Relaxed structures: Ca2ScRh7P3

One point defect at a time was put into Ca2ScRh7P3: P vacancy (5-fold site); Ca vacancy. The perfect cell has 26 atoms. Its lattice was held, and the atoms relaxed.

Ca2ScRh7P3 (I-4m2), relaxed in r2SCAN+D3(BJ):
{"group": "I-4m2", "cell": {"a": 3.982, "c": 26.04}, "sites": [["Ca", "4e", 0, 0, 0.1632], ["P", "2d", 0, 0.5, 0.75], ["P", "4e", 0, 0, 0.379], ["Rh", "2b", 0, 0, 0.5], ["Rh", "4e", 0, 0, 0.2885], ["Rh", "4f", 0, 0.5, 0.0749], ["Rh", "4f", 0, 0.5, 0.5752], ["Sc", "2a", 0, 0, 0]]}

A neutral P vacancy (5-fold site) in Ca2ScRh7P3 (I-4m2), 26-atom cell, relaxed in r2SCAN:
25
Lattice="-4.0044 4.0044 0 -4.0044 -4.0044 0 2.0022 2.0022 13.0823" pbc="T T T"
Rh -4.013 -2.003 1.916
Rh -6.008 -0.006 1.926
Rh -2.001 0.006 1.926
Rh -3.995 2.003 1.916
P -2.002 -2.002 3.138
P -2.002 2.002 3.157
Ca -4.004 0 4.263
Ca 0 0 4.283
Rh -2.002 -2.002 5.54
Rh -2.002 2.002 5.549
P -6.001 0.003 6.559
P -2.008 -0.003 6.559
Rh 0 0 7.542
Rh -4.004 0 7.646
Ca -2.002 -2.002 8.875
Ca -2.002 2.002 8.876
P -4.004 0 10.057
Rh -1.918 0 11.109
Rh 0 1.922 11.107
Rh -4.005 2.082 11.107
Rh -2.086 4.005 11.109
Rh -4.004 0 12.971
Sc -2.002 -2.002 13.061
Rh 0 0 13.061
Sc -2.002 2.002 13.063

A neutral P vacancy (5-fold site) in Ca2ScRh7P3 (I-4m2), 26-atom cell, relaxed in PBEsol:
25
Lattice="-3.9787 3.9787 0 -3.9787 -3.9787 0 1.9894 1.9894 13.0021" pbc="T T T"
Rh -3.988 -1.991 1.896
Rh -5.97 -0.006 1.906
Rh -1.988 0.006 1.906
Rh -3.969 1.991 1.896
P -1.989 -1.989 3.124
P -1.989 1.989 3.145
Ca -3.979 0 4.235
Ca 0 0 4.254
Rh -1.989 -1.989 5.517
Rh -1.989 1.989 5.53
P -1.956 -0.003 6.539
P -2.023 3.982 6.539
Rh -3.979 0 7.575
Rh 0 0 7.622
Ca -1.989 -1.989 8.815
Ca -1.989 1.989 8.817
P -3.979 0 9.976
Rh -1.903 -0.001 11.025
Rh 0.001 1.904 11.021
Rh -3.979 2.075 11.021
Rh -2.076 3.979 11.025
Rh -3.979 0 12.874
Sc -1.989 -1.989 12.971
Rh 0 0 12.975
Sc -1.989 1.989 12.973

A neutral P vacancy (5-fold site) in Ca2ScRh7P3 (I-4m2), 26-atom cell, relaxed in r2SCAN+D3(BJ):
25
Lattice="-3.9824 3.9824 0 -3.9824 -3.9824 0 1.9912 1.9912 13.0198" pbc="T T T"
Rh -3.991 -1.993 1.901
Rh -5.975 -0.006 1.912
Rh -1.99 0.006 1.912
Rh -3.974 1.993 1.901
P -1.991 -1.991 3.132
P -1.991 1.991 3.148
Ca -3.982 0 4.249
Ca 0 0 4.269
Rh -1.991 -1.991 5.531
Rh -1.991 1.991 5.539
P -1.944 -0.002 6.555
P -2.039 3.984 6.555
Rh -3.982 0 7.575
Rh 0 0 7.673
Ca -1.991 -1.991 8.825
Ca -1.991 1.991 8.826
P -3.982 0 9.973
Rh -1.906 -0.001 11.027
Rh 0.001 1.908 11.024
Rh -3.983 2.074 11.024
Rh -2.076 3.983 11.027
Rh -3.982 0 12.889
Sc -1.991 -1.991 12.984
Rh 0 0 12.987
Sc -1.991 1.991 12.987

A neutral Ca vacancy in Ca2ScRh7P3 (I-4m2), 26-atom cell, relaxed in r2SCAN:
25
Lattice="-4.0044 4.0044 0 -4.0044 -4.0044 0 2.0022 2.0022 13.0823" pbc="T T T"
Rh -2.002 -2.002 0.009
Sc 0 0 0.006
Rh -2.002 2.002 0.006
Sc -4.004 0 0.054
Rh -4.004 -2.033 2.009
Rh -6.028 0 2.004
Rh -1.981 0 2.004
Rh -4.005 2.033 2.009
P -2.002 -2.002 3.147
P -2.002 2.002 3.146
Ca -4.004 0 4.262
Rh -2.002 -2.002 5.491
Rh -2.002 2.002 5.488
P -1.993 0.001 6.507
P -2.011 4.003 6.507
Rh -4.004 0 7.521
Rh 0 0 7.515
Ca -2.002 -2.002 8.812
Ca -2.002 2.002 8.805
P -4.004 0 9.917
P 0 0 9.904
Rh -2 0.002 11.128
Rh -4.004 2.004 11.132
Rh -0.001 2 11.132
Rh -2.004 4.002 11.128

A neutral Ca vacancy in Ca2ScRh7P3 (I-4m2), 26-atom cell, relaxed in PBEsol:
25
Lattice="-3.9787 3.9787 0 -3.9787 -3.9787 0 1.9894 1.9894 13.0021" pbc="T T T"
Rh -1.989 -1.989 0.008
Sc 0 0 0.004
Rh -1.989 1.989 0.006
Sc -3.979 0 0.052
Rh -3.978 -2.02 1.992
Rh -5.988 0 1.986
Rh -1.969 0 1.986
Rh -3.979 2.02 1.992
P -1.989 -1.989 3.138
P -1.989 1.989 3.135
Ca -3.979 0 4.231
Rh -1.989 -1.989 5.461
Rh -1.989 1.989 5.457
P -1.978 0.001 6.465
P -2 3.977 6.465
Rh -3.979 0 7.47
Rh 0 0 7.472
Ca -1.989 -1.989 8.764
Ca -1.989 1.989 8.757
P -3.979 0 9.847
P 0 0 9.838
Rh -1.988 0.003 11.064
Rh -3.978 1.991 11.067
Rh -0.001 1.988 11.067
Rh -1.991 3.976 11.064

A neutral Ca vacancy in Ca2ScRh7P3 (I-4m2), 26-atom cell, relaxed in r2SCAN+D3(BJ):
25
Lattice="-3.9824 3.9824 0 -3.9824 -3.9824 0 1.9912 1.9912 13.0198" pbc="T T T"
Rh -1.991 -1.991 0.01
Sc 0 0 0.005
Rh -1.991 1.991 0.007
Sc -3.982 0 0.053
Rh -3.982 -2.022 2.001
Rh -5.995 0 1.996
Rh -1.969 0 1.996
Rh -3.983 2.022 2.001
P -1.991 -1.991 3.143
P -1.991 1.991 3.141
Ca -3.982 0 4.243
Rh -1.991 -1.991 5.467
Rh -1.991 1.991 5.464
P -5.983 -0.001 6.473
P -1.982 0.001 6.473
Rh -3.982 0 7.483
Rh 0 0 7.476
Ca -1.991 -1.991 8.769
Ca -1.991 1.991 8.762
P 0 0 9.847
P -3.982 0 9.86
Rh -1.989 0.002 11.074
Rh -3.981 1.993 11.078
Rh -0.001 1.989 11.078
Rh -1.993 3.98 11.074
